Relaxed structures: Fm-3m Au(100) on P-4m2 InGaP2(100) [zincblende (110)]

8 cells of Au(100) on 3 of InGaP2(100), with [011] along [001]; the film is strained by +2.8% and −1.8% in the plane and −1.0% along its normal. The learned potential PET-MAD placed the film on the substrate, for up to three pairs of terminations. DFT then relaxed up to 6 Å on each side of the interface, with the rest of the substrate held and the rest of the film rigid, and the same atoms of each slab alone.

The interface (Au48Ga18In18P36), relaxed in r2SCAN+rVV10:
120
Lattice="0 5.7092 0 -11.954 0 0 0 0 48" pbc="T T F"
P -7.974 1.449 6.681
P -3.989 1.449 6.681
P -0.005 1.449 6.681
Ga -9.965 2.497 7.376
Ga -5.981 2.497 7.376
Ga -1.996 2.497 7.376
In -11.952 0.016 8.818
In -7.968 0.016 8.818
In -3.983 0.016 8.818
P -9.962 4.179 8.993
P -5.977 4.179 8.993
P -1.992 4.179 8.993
P -11.952 1.523 10.902
P -7.968 1.523 10.902
P -3.983 1.523 10.902
Ga -9.959 2.837 10.967
Ga -5.975 2.837 10.967
Ga -1.99 2.837 10.967
In -7.969 0 12.925
In -3.985 0 12.925
In 0 0 12.925
P -9.962 4.161 12.925
P -5.977 4.161 12.925
P -1.992 4.161 12.925
P -7.969 1.548 14.917
P -3.985 1.548 14.917
P 0 1.548 14.917
Ga -9.962 2.855 14.917
Ga -5.977 2.855 14.917
Ga -1.992 2.855 14.917
In -7.969 0 16.91
In -3.985 0 16.91
In 0 0 16.91
P -9.962 4.161 16.91
P -5.977 4.161 16.91
P -1.992 4.161 16.91
P -7.969 1.548 18.902
P -3.985 1.548 18.902
P 0 1.548 18.902
Ga -9.962 2.855 18.902
Ga -5.977 2.855 18.902
Ga -1.992 2.855 18.902
In -7.969 0 20.894
In -3.985 0 20.894
In 0 0 20.894
P -9.962 4.161 20.894
P -5.977 4.161 20.894
P -1.992 4.161 20.894
P -7.969 1.548 22.887
P -3.985 1.548 22.887
P 0 1.548 22.887
Ga -9.962 2.855 22.887
Ga -5.977 2.855 22.887
Ga -1.992 2.855 22.887
P -9.95 4.172 24.849
P -2.006 4.172 24.849
In -7.954 0.003 24.893
In -4.002 0.003 24.893
P -5.978 4.143 24.906
In -0.001 5.697 24.881
P -0.002 1.584 26.84
Ga -9.971 2.855 26.813
Ga -1.986 2.855 26.812
P -7.975 1.553 26.901
P -3.982 1.553 26.901
Ga -5.978 2.83 26.913
P -10.014 4.184 28.747
P -1.946 4.184 28.746
In -0.004 0.097 28.845
In -7.975 5.663 28.845
In -3.983 5.664 28.846
P -5.979 4.013 28.97
Au -10.329 3.305 30.922
Au -1.634 3.307 30.923
Au -10.437 0.556 31.124
Au -1.536 0.558 31.121
Au -7.428 3.563 31.069
Au -4.538 3.562 31.069
Au -7.47 0.79 31.304
Au -4.504 0.79 31.303
Au -0.009 2.118 33.019
Au -0.01 4.906 33.094
Au -9.034 2.135 33.188
Au -2.938 2.137 33.185
Au -8.995 4.927 33.164
Au -2.977 4.929 33.163
Au -5.986 4.972 33.239
Au -5.986 2.162 33.278
Au -10.501 0.684 35.16
Au -7.514 0.695 35.208
Au -4.459 0.696 35.208
Au -1.473 0.685 35.159
Au -10.511 3.538 35.19
Au -1.463 3.538 35.19
Au -7.514 3.553 35.224
Au -4.458 3.554 35.224
Au -8.976 2.119 37.221
Au -5.987 2.119 37.221
Au -2.999 2.119 37.221
Au -0.01 2.119 37.221
Au -8.976 4.973 37.221
Au -5.987 4.973 37.221
Au -2.999 4.973 37.221
Au -0.01 4.973 37.221
Au -10.473 0.685 39.269
Au -7.485 0.685 39.269
Au -4.496 0.685 39.269
Au -1.508 0.685 39.269
Au -10.473 3.54 39.269
Au -7.485 3.54 39.269
Au -4.496 3.54 39.269
Au -1.508 3.54 39.269
Au -8.978 2.114 41.287
Au -5.99 2.114 41.287
Au -3.001 2.114 41.287
Au -0.013 2.114 41.287
Au -8.978 4.969 41.287
Au -5.99 4.969 41.287
Au -3.001 4.969 41.287
Au -0.013 4.969 41.287

The strained slab of Fm-3m Au(100) alone (Au48), relaxed in r2SCAN+rVV10:
48
Lattice="0 5.7092 0 -11.954 0 0 0 0 24" pbc="T T F"
Au -10.47 0.684 6.966
Au -7.484 0.684 6.968
Au -4.488 0.684 6.967
Au -1.504 0.684 6.965
Au -10.467 3.539 6.966
Au -7.483 3.538 6.967
Au -4.492 3.539 6.967
Au -1.503 3.539 6.966
Au -8.977 2.111 8.964
Au -5.987 2.111 8.96
Au -2.998 2.111 8.963
Au -0.011 2.112 8.962
Au -8.977 4.966 8.964
Au -5.988 4.966 8.961
Au -2.998 4.965 8.963
Au -0.011 4.966 8.962
Au -10.473 0.685 10.996
Au -7.483 0.685 10.995
Au -4.495 0.685 10.995
Au -1.507 0.684 10.996
Au -10.473 3.539 10.996
Au -7.483 3.539 10.995
Au -4.496 3.539 10.995
Au -1.507 3.539 10.996
Au -8.979 2.112 13.019
Au -5.991 2.112 13.019
Au -3.002 2.112 13.019
Au -0.014 2.112 13.019
Au -8.979 4.967 13.019
Au -5.991 4.967 13.019
Au -3.002 4.967 13.019
Au -0.014 4.967 13.019
Au -10.477 0.678 15.067
Au -7.488 0.678 15.067
Au -4.5 0.678 15.067
Au -1.511 0.678 15.067
Au -10.477 3.533 15.067
Au -7.488 3.533 15.067
Au -4.5 3.533 15.067
Au -1.511 3.533 15.067
Au -8.982 2.107 17.085
Au -5.993 2.107 17.085
Au -3.005 2.107 17.085
Au -0.016 2.107 17.085
Au -8.982 4.962 17.085
Au -5.993 4.962 17.085
Au -3.005 4.962 17.085
Au -0.016 4.962 17.085

The interface (Au48Ga18In18P36), relaxed in r2SCAN+rVV10:
120
Lattice="0 5.7092 0 -11.954 0 0 0 0 48" pbc="T T F"
P -9.967 3.951 6.792
P -5.983 3.951 6.792
P -1.998 3.951 6.792
In -7.976 5.305 7.358
In -3.991 5.305 7.358
In -0.006 5.305 7.358
P -7.969 1.534 8.931
P -3.984 1.534 8.931
P 0.001 1.534 8.931
Ga -9.96 2.845 8.902
Ga -5.975 2.845 8.902
Ga -1.99 2.845 8.902
P -9.962 4.134 10.931
P -5.978 4.134 10.931
P -1.993 4.134 10.931
In -7.968 5.697 10.963
In -3.984 5.697 10.963
In 0.001 5.697 10.963
P -7.969 1.548 12.932
P -3.985 1.548 12.932
P 0 1.548 12.932
Ga -9.962 2.855 12.932
Ga -5.977 2.855 12.932
Ga -1.992 2.855 12.932
In -7.969 0 14.924
In -3.985 0 14.924
In 0 0 14.924
P -9.962 4.161 14.924
P -5.977 4.161 14.924
P -1.992 4.161 14.924
P -7.969 1.548 16.917
P -3.985 1.548 16.917
P 0 1.548 16.917
Ga -9.962 2.855 16.917
Ga -5.977 2.855 16.917
Ga -1.992 2.855 16.917
In -7.969 0 18.909
In -3.985 0 18.909
In 0 0 18.909
P -9.962 4.161 18.909
P -5.977 4.161 18.909
P -1.992 4.161 18.909
P -7.969 1.548 20.901
P -3.985 1.548 20.901
P 0 1.548 20.901
Ga -9.962 2.855 20.901
Ga -5.977 2.855 20.901
Ga -1.992 2.855 20.901
In -7.969 0 22.894
In -3.985 0 22.894
In 0 0 22.894
P -9.962 4.161 22.894
P -5.977 4.161 22.894
P -1.992 4.161 22.894
P -7.965 1.546 24.896
P -3.985 1.523 24.927
P -0.005 1.546 24.897
Ga -9.962 2.843 24.866
Ga -5.971 2.839 24.867
Ga -1.999 2.839 24.868
P -9.962 4.22 26.804
P -5.979 4.133 26.856
P -1.991 4.133 26.857
In -7.949 5.708 26.903
In -3.985 5.652 26.929
In -0.022 5.708 26.904
Ga -9.961 2.91 28.723
Ga -5.951 2.82 28.821
Ga -2.018 2.82 28.822
P -11.92 1.588 28.885
P -8.002 1.588 28.886
P -3.985 1.384 28.993
Au -11.4 3.51 30.917
Au -8.512 3.51 30.915
Au -11.558 0.545 30.955
Au -8.358 0.545 30.956
Au -5.432 0.832 31.028
Au -2.531 0.832 31.029
Au -5.543 3.776 31.068
Au -2.421 3.776 31.069
Au -9.957 2.137 33.02
Au -9.958 5.013 32.959
Au -6.999 2.194 33.052
Au -3.981 2.244 33.097
Au -0.962 2.194 33.051
Au -6.992 5.062 33.101
Au -3.982 5.08 33.119
Au -0.97 5.062 33.101
Au -11.421 0.765 35.085
Au -8.495 0.764 35.086
Au -5.491 0.79 35.099
Au -2.471 0.79 35.099
Au -11.432 3.622 35.069
Au -8.484 3.622 35.069
Au -5.492 3.635 35.103
Au -2.47 3.635 35.103
Au -9.958 2.204 37.114
Au -6.97 2.204 37.114
Au -3.981 2.204 37.114
Au -0.993 2.204 37.114
Au -9.958 5.059 37.114
Au -6.97 5.059 37.114
Au -3.981 5.059 37.114
Au -0.993 5.059 37.114
Au -11.456 0.77 39.162
Au -8.467 0.77 39.162
Au -5.479 0.77 39.162
Au -2.49 0.77 39.162
Au -11.456 3.625 39.162
Au -8.467 3.625 39.162
Au -5.479 3.625 39.162
Au -2.49 3.625 39.162
Au -9.961 2.199 41.18
Au -6.972 2.199 41.18
Au -3.984 2.199 41.18
Au -0.995 2.199 41.18
Au -9.961 5.054 41.18
Au -6.972 5.054 41.18
Au -3.984 5.054 41.18
Au -0.995 5.054 41.18
